Relaxed structures: P63mc CdBr2(0001) [4H polytype] on R-3m Sr2NI(0001)

2 cells of CdBr2(0001) on 2 of Sr2NI(0001), with [11-20] along [11-20]; the film is strained by +0.3% and +0.3% in the plane and +0.4% along its normal. The learned potential PET-MAD placed the film on the substrate, for up to three pairs of terminations. DFT then relaxed up to 6 Å on each side of the interface, with the rest of the substrate held and the rest of the film rigid, and the same atoms of each slab alone.

The interface (16 Br, 8 Cd, 6 I, 6 N and 12 Sr atoms), relaxed in r2SCAN+rVV10:
48
Lattice="-2.0014 3.4665 0 -6.0041 -3.4665 0 0 0 61.44" pbc="T T F"
I -2.035 1.138 6.668
Sr -0.059 -0.034 9.027
Sr -3.959 0.024 9.098
N -2.022 -1.164 10.41
N -5.987 -1.145 10.367
Sr -6.017 1.146 11.681
Sr -1.988 1.163 11.707
I -4.003 0 14.221
I 0 0 14.221
Sr -6.004 -1.155 16.762
Sr -2.001 -1.155 16.762
N -4.003 -2.311 18.077
N -2.001 1.156 18.077
Sr -4.003 0 19.391
Sr 0 0 19.391
I -6.004 -1.155 21.933
I -2.001 -1.155 21.933
Sr -3.993 -2.302 24.476
Sr -2.018 1.15 24.453
N -5.996 -3.457 25.754
N -4.025 -0.008 25.79
Sr -6.053 -1.18 27.057
Sr -1.957 -1.124 27.119
I -1.988 1.173 29.48
Br -4.564 -0.281 32.792
Br -0.544 -0.274 32.845
Cd -6.562 -1.436 34.386
Cd -2.558 -1.435 34.357
Br -4.55 -2.584 35.93
Br -2.574 0.867 35.931
Br -4.569 -0.282 39.07
Br -0.567 -0.282 39.07
Cd -4.57 -2.591 40.639
Cd -2.568 0.875 40.639
Br -6.571 -1.437 42.21
Br -2.568 -1.437 42.21
Br -4.567 -0.28 45.406
Br -0.565 -0.28 45.406
Cd -6.568 -1.437 46.972
Cd -2.566 -1.437 46.972
Br -4.567 -2.591 48.535
Br -2.566 0.875 48.535
Br -4.563 -0.282 51.684
Br -0.56 -0.282 51.684
Cd -4.562 -2.591 53.236
Cd -2.561 0.876 53.236
Br -6.562 -1.436 54.79
Br -2.56 -1.436 54.79

The strained slab of P63mc CdBr2(0001) [4H polytype] alone (16 Br and 8 Cd atoms), relaxed in r2SCAN+rVV10:
24
Lattice="-2.0014 3.4665 0 -6.0041 -3.4665 0 0 0 35.84" pbc="T T F"
Br -4.577 -0.282 6.926
Br -0.573 -0.28 6.927
Cd -6.576 -1.434 8.487
Cd -2.573 -1.436 8.485
Br -4.576 -2.591 10.042
Br -2.575 0.874 10.04
Br -4.571 -0.281 13.194
Br -0.568 -0.281 13.194
Cd -4.571 -2.59 14.762
Cd -2.57 0.877 14.762
Br -6.572 -1.436 16.333
Br -2.57 -1.436 16.333
Br -4.569 -0.278 19.53
Br -0.566 -0.279 19.53
Cd -6.57 -1.436 21.095
Cd -2.567 -1.436 21.095
Br -4.569 -2.59 22.659
Br -2.568 0.877 22.659
Br -4.565 -0.281 25.807
Br -0.562 -0.281 25.807
Cd -4.564 -2.589 27.359
Cd -2.562 0.877 27.359
Br -6.564 -1.435 28.914
Br -2.561 -1.435 28.914
